Relaxed point defects in Cu2CdSnSe2S2 (C2)

Each is one defect in a periodic cell, named by the atoms that it adds and removes. Nearby atoms may have rearranged, and its site needn't be the most stable one. Unless it was free, the lattice is the bulk crystal's, which may come from another functional.

Sn in place of one Cu atom (Cd6Cu11S12Se12Sn7, charge +3), loosely relaxed in r2SCAN:
48
Lattice="3.6804 -8.5588 5.1125 3.6804 8.5588 5.1125 -5.1533 0 10.2187" pbc="T T T"
S 0.687 -1.534 1.895
Sn 1.222 0 3.785
Se -0.65 1.585 4.587
Cd 3.73 2.889 5.21
Se 1.594 4.347 5.661
Se 1.648 -1.504 5.844
Cu -0.276 -2.933 6.512
Cu -0.118 2.903 6.602
S -1.876 -1.459 7.147
S 4.424 1.383 7.116
S 4.4 -4.298 7.153
Sn 2.353 -5.57 7.531
Sn 2.289 5.691 7.705
Sn 2.436 0.146 7.781
S 0.382 -4.3 8.192
S 0.387 1.396 8.203
Cu 4.933 -2.831 8.791
Cu -1.311 0.001 8.792
Cu 4.971 2.82 8.784
Se -3.046 1.491 9.617
Se 3.213 4.298 9.62
Se 3.197 -1.379 9.664
Cd 1.101 -2.904 10.215
Cd 1.087 2.811 10.229
Se -0.985 -1.367 10.775
Se 5.245 1.452 10.784
Se -0.983 4.331 10.809
Cu -2.682 -2.868 11.629
Cu -2.758 2.877 11.594
Cu 3.489 -0.012 11.657
S 1.815 -4.296 12.23
S 1.824 1.419 12.238
Sn -0.065 -0.025 12.728
Sn -0.165 -5.647 12.751
Sn -0.186 5.755 12.784
S -2.168 -4.331 13.302
S 4.052 -1.459 13.309
S -2.085 1.487 13.265
Cu 2.362 -2.875 13.919
Cu 2.375 2.856 13.904
Se 0.648 -1.36 14.769
Se 0.64 4.343 14.751
Cd -1.331 -2.99 15.264
Cd 4.644 -0.146 15.391
Se 2.684 1.504 15.904
Cu 0.981 -0.006 16.765
S 1.498 -1.481 18.405
Cd 2.191 0.037 20.296

Sn in place of one Cu atom (Cd6Cu11S12Se12Sn7, charge +1), relaxed in r2SCAN:
48
Lattice="3.6804 -8.5588 5.1125 3.6804 8.5588 5.1125 -5.1533 0 10.2187" pbc="T T T"
S 0.516 -1.835 1.661
Sn 1.395 0.084 3.445
Se -0.696 1.541 4.615
Cd 3.82 2.983 5.318
Se 1.499 4.199 5.659
Se 1.571 -1.436 5.817
Cu -0.288 -2.892 6.547
Cu -0.248 2.841 6.658
S 4.389 -4.332 7.133
S -1.911 -1.432 7.156
S 4.395 1.37 7.182
Sn 2.365 -5.615 7.64
Sn 2.233 5.608 7.644
Sn 2.383 0.09 7.743
S 0.405 -4.28 8.203
S 0.375 1.389 8.266
Cu 4.941 -2.913 8.816
Cu -1.322 -0.014 8.832
Cu 4.94 2.845 8.82
Se 3.182 -1.429 9.635
Se 3.185 4.327 9.639
Se -3.091 1.447 9.654
Cd 1.043 -2.876 10.249
Cd 1.108 2.809 10.28
Se -0.941 4.4 10.738
Se 5.303 1.48 10.801
Se -1.006 -1.303 10.882
Cu -2.728 2.927 11.531
Cu 3.599 -0.065 11.572
Cu -2.628 -2.922 11.66
S 1.974 1.387 12.207
S 1.743 -4.292 12.261
Sn -0.206 -5.666 12.801
Sn -0.025 0.137 12.77
Sn -0.191 5.74 12.791
S 4.054 -1.477 13.278
S -1.669 1.873 13.254
S -2.182 -4.324 13.361
Cu 2.323 -2.817 13.883
Cu 2.436 2.826 13.89
Se 0.763 4.362 14.732
Se 0.593 -1.341 14.752
Cd -1.451 -2.901 15.344
Cd 4.655 -0.143 15.35
Se 2.662 1.492 15.928
Cu 0.936 -0.011 16.757
S 1.46 -1.518 18.371
Cd 2.153 -0.074 20.332

Sn in place of one Cu atom (Cd6Cu11S12Se12Sn7, charge +2, atomic moments summing to 0.8 μB), relaxed in r2SCAN:
48
Lattice="3.6804 -8.5588 5.1125 3.6804 8.5588 5.1125 -5.1533 0 10.2187" pbc="T T T"
S 0.626 -1.656 1.768
Sn 1.274 0.009 3.717
Se -0.712 1.613 4.629
Se 1.565 4.281 5.662
Se 1.629 -1.545 5.92
Cu -0.312 -2.926 6.54
Cu -0.168 2.897 6.646
S -1.904 -1.437 7.147
S 4.4 1.382 7.144
S 4.401 -4.314 7.154
Sn 2.358 -5.588 7.585
Sn 2.293 5.666 7.664
Sn 2.422 0.106 7.783
S 0.38 -4.304 8.202
S 0.39 1.389 8.229
Cu 4.942 -2.86 8.805
Cu -1.312 -0.003 8.806
Cu 4.96 2.838 8.792
Se -3.063 1.479 9.621
Se 3.207 4.323 9.624
Se 3.209 -1.398 9.678
Cd 1.09 -2.899 10.217
Cd 1.11 2.815 10.236
Se -0.986 -1.355 10.804
Se 5.269 1.474 10.788
Se -0.952 4.36 10.772
Cu -2.742 2.916 11.549
Cu -2.659 -2.906 11.622
Cu 3.536 -0.018 11.642
S 1.879 1.413 12.221
S 1.781 -4.278 12.252
Sn -0.052 0.038 12.728
Sn -0.182 -5.651 12.762
Sn -0.193 5.755 12.779
S -1.918 1.629 13.223
S -2.169 -4.323 13.322
S 4.074 -1.464 13.295
Cu 2.363 -2.846 13.906
Cu 2.386 2.841 13.902
Se 0.669 4.339 14.727
Se 0.631 -1.349 14.751
Cd -1.368 -2.958 15.301
Cd 4.645 -0.128 15.368
Cd -1.394 2.894 15.438
Se 2.658 1.498 15.914
Cu 0.947 -0.007 16.758
S 1.481 -1.49 18.382
Cd 2.176 -0.001 20.304

Sn in place of one Cd atom (Cd5Cu12S12Se12Sn7, charge +2), loosely relaxed in r2SCAN:
48
Lattice="3.6804 -8.5588 5.1125 3.6804 8.5588 5.1125 -5.1533 0 10.2187" pbc="T T T"
S 0.683 -1.465 2.03
Cu 1.253 -0.007 3.687
Se -0.474 1.489 4.536
Se 1.644 -1.393 5.677
Se 1.577 4.33 5.671
Cu -0.169 -2.871 6.5
Cu -0.167 2.853 6.546
S 4.383 -4.288 7.097
S -1.839 -1.449 7.126
S 4.415 1.413 7.113
Sn 2.334 -5.705 7.663
Sn 2.44 0.102 7.727
Sn 2.36 5.765 7.65
S 0.399 -4.308 8.183
S 0.398 1.376 8.181
Cu 4.967 -2.864 8.779
Cu -1.304 -0.015 8.815
Cu 4.95 2.859 8.795
Se 3.203 -1.398 9.639
Se 3.178 4.331 9.614
Se -3.061 1.462 9.659
Cd 1.105 -2.915 10.217
Cd 1.106 2.792 10.216
Cd 1.107 8.502 10.218
Se -0.993 -1.401 10.8
Se 5.271 1.462 10.776
Se -0.967 4.327 10.819
Cu 3.511 -0.015 11.626
Cu -2.742 2.859 11.64
Cu -2.768 -2.866 11.655
S 1.814 -4.301 12.254
S 1.811 1.379 12.256
Sn -0.227 0.101 12.708
Sn -0.12 -5.7 12.774
Sn -0.147 5.763 12.778
S -2.174 -4.29 13.341
S 4.056 -1.448 13.311
S -2.202 1.411 13.32
Cu 2.373 -2.863 13.938
Cu 2.375 2.854 13.894
Se 0.572 -1.392 14.762
Se 0.634 4.331 14.762
Sn -1.469 -2.909 15.327
Cd -1.471 2.834 15.325
Cd -1.471 8.485 15.328
Se 2.689 1.488 15.905
Cu 0.961 -0.007 16.761
S 1.53 -1.471 18.411

Cd in place of one Cu atom (Cd13Cu23S24Se24Sn12, charge +1), relaxed in r2SCAN:
96
Lattice="1.1038 8.5588 10.2218 -1.1038 8.5588 -10.2218 -12.5141 5.7059 -0.0064" pbc="T T T"
Se -3.209 10.024 -9.642
S -12.965 12.69 -8.38
S -6.666 9.955 -8.207
Cu -6.097 11.412 -6.556
Cd -12.373 14.269 -6.48
Se -7.835 12.912 -5.696
Se -1.775 10.165 -5.619
Cd -3.777 8.465 -5.096
Cd -9.848 11.306 -5.13
Cd -3.681 14.233 -5.122
Se -5.795 10.056 -4.532
Se -11.969 12.744 -4.356
Cu -1.345 5.628 -3.653
Cu -7.518 8.548 -3.678
Cu -7.504 14.266 -3.677
Cu -1.252 11.476 -3.603
S -2.997 7.093 -3.1
S -9.223 9.938 -3.078
S -2.997 12.835 -3.089
S -9.216 15.652 -3.1
Sn -4.98 5.742 -2.553
Sn -11.23 8.612 -2.575
Sn -4.97 11.468 -2.559
Sn -11.201 14.354 -2.493
S -0.714 4.217 -1.993
S -6.961 7.091 -2.02
S -0.709 9.952 -2.014
S -6.954 12.81 -2.023
Cu -2.43 2.824 -1.44
Cu -8.674 5.696 -1.449
Cu -2.416 8.549 -1.448
Cu -8.661 11.416 -1.444
Cu -2.419 14.275 -1.432
Cu -8.656 17.109 -1.443
Se -4.168 4.327 -0.585
Se -10.429 7.183 -0.601
Se -4.161 10.039 -0.596
Se -10.405 12.892 -0.564
Se -4.172 15.757 -0.586
Se -10.421 18.577 -0.616
Cd -6.246 8.519 -0.022
Cd -12.504 11.372 -0.017
Cd -6.252 14.223 -0.007
Cd -12.51 17.078 0.001
Cd -6.25 19.914 -0.012
Se -8.343 4.334 0.569
Se -2.07 7.188 0.564
Se -8.319 10.06 0.559
Se -2.105 12.876 0.555
Se -8.342 15.744 0.576
Cu -3.824 5.711 1.411
Cu -10.092 8.605 1.358
Cu -3.848 11.401 1.424
Cu -10.094 14.266 1.443
Cu -3.86 17.115 1.43
Cu -10.054 19.918 1.393
S -5.517 7.119 1.999
S -11.806 9.95 2.007
S -5.554 12.802 2.002
S -11.809 15.659 2.003
Sn -1.317 2.954 2.499
Sn -7.464 5.744 2.511
Sn -1.285 8.614 2.54
Sn -7.544 11.475 2.547
Sn -1.349 14.266 2.548
Sn -7.538 17.156 2.548
S -9.368 7.236 3.04
S -3.295 4.261 3.079
S -3.269 9.956 3.083
S -9.537 12.803 3.094
S -3.299 15.652 3.077
S -9.528 18.503 3.09
Cu -4.975 8.564 3.672
Cu -11.245 11.404 3.661
Cu -5 14.247 3.667
Cu -11.242 17.107 3.663
Se -0.489 7.181 4.505
Se -6.706 10.071 4.519
Se -0.483 12.885 4.515
Se -6.743 15.743 4.527
Cd -2.579 11.357 5.11
Cd -8.832 14.221 5.102
Cd -8.772 8.586 5.166
Se -4.662 7.194 5.684
Se -10.908 10.041 5.679
Se -4.657 12.892 5.685
Se -10.922 15.745 5.678
Cu -0.162 8.546 6.512
Cu -6.414 11.419 6.549
S -1.868 9.938 7.114
S -8.132 12.804 7.117
Sn -3.864 8.615 7.658
Sn -10.117 11.469 7.653
S 0.39 7.086 8.164
S -5.854 9.953 8.195
Cd 1.077 8.546 10.122

Cu in place of one Cd atom (Cd11Cu25S24Se24Sn12, charge -1), relaxed in r2SCAN:
96
Lattice="1.1038 8.5588 10.2218 -1.1038 8.5588 -10.2218 -12.5141 5.7059 -0.0064" pbc="T T T"
S -6.669 9.954 -8.203
S -12.921 12.818 -8.199
Cu -6.087 11.42 -6.549
Cu -12.344 14.285 -6.541
Se -1.59 10.083 -5.722
Se -7.856 12.905 -5.7
Cd -3.658 8.545 -5.11
Cd -9.948 11.376 -5.101
Cd -3.671 14.216 -5.129
Cd -9.948 17.052 -5.096
Se -5.77 10.049 -4.525
Se -12.032 12.9 -4.524
Cu -7.54 8.574 -3.672
Cu -1.268 11.415 -3.672
Cu -7.529 14.267 -3.668
Cu -1.258 5.683 -3.609
S -2.98 7.111 -3.094
S -9.251 9.969 -3.078
S -2.994 12.804 -3.093
S -9.269 15.627 -3.084
Sn -4.963 5.765 -2.568
Sn -11.279 8.685 -2.504
Sn -4.986 11.466 -2.535
Sn -11.244 14.253 -2.489
S -6.96 7.103 -2.026
S -0.709 9.947 -2.016
S -6.992 12.801 -2.004
S -6.967 18.504 -2.019
S -0.669 4.36 -1.851
Cu -2.361 2.888 -1.427
Cu -8.673 5.705 -1.447
Cu -2.384 8.508 -1.368
Cu -8.754 11.463 -1.402
Cu -2.413 14.261 -1.439
Cu -8.681 17.1 -1.448
Se -4.175 4.334 -0.595
Se -10.431 7.194 -0.594
Se -4.152 10.029 -0.575
Se -4.175 15.751 -0.581
Se -10.434 18.605 -0.593
Se -10.616 12.759 -0.528
Cu -0.007 5.561 0.017
Cd -6.25 8.517 0.001
Cd -6.264 14.219 -0.005
Cd -12.511 17.056 -0.005
Cd 0.001 17.084 0
Cd -6.26 19.931 -0.005
Se -1.912 7.052 0.528
Se -2.084 1.487 0.591
Se -8.348 4.342 0.581
Se -8.34 10.041 0.581
Se -2.077 12.898 0.591
Se -8.367 15.727 0.57
Cu -3.765 5.735 1.391
Cu -10.149 8.593 1.428
Cu -3.84 11.411 1.441
Cu -10.137 14.213 1.368
Cu -3.844 17.125 1.443
Cu -10.109 19.977 1.435
S -11.845 10.063 1.865
S -5.522 7.084 1.995
S -5.561 12.805 2.019
S -11.815 15.647 2.014
Sn -1.238 2.975 2.504
Sn -7.539 5.783 2.546
Sn -1.286 8.55 2.492
Sn -7.56 17.164 2.542
Sn -7.558 11.465 2.56
Sn -1.284 14.318 2.574
S -3.271 4.252 3.074
S -9.539 7.125 3.074
S -3.263 9.928 3.077
S -9.541 12.816 3.089
S -3.274 15.669 3.103
S -9.54 18.515 3.091
Cu -11.268 11.401 3.621
Cu -4.991 8.546 3.66
Cu -4.987 14.269 3.676
Cu -11.251 17.11 3.67
Se -0.493 7.199 4.53
Se -6.755 10.031 4.528
Se -6.755 15.754 4.526
Se -0.484 12.899 4.557
Cd -2.564 11.344 5.089
Cd -8.861 14.244 5.106
Se -4.66 7.188 5.694
Se -10.928 10.045 5.664
Se -4.651 12.884 5.685
Se -10.926 15.787 5.723
Cu -0.164 8.573 6.548
Cu -6.421 11.413 6.546
S -1.867 9.979 7.146
S -8.14 12.81 7.112
Sn -10.128 11.464 7.647
Sn -3.856 8.624 7.661
S 0.401 7.104 8.202
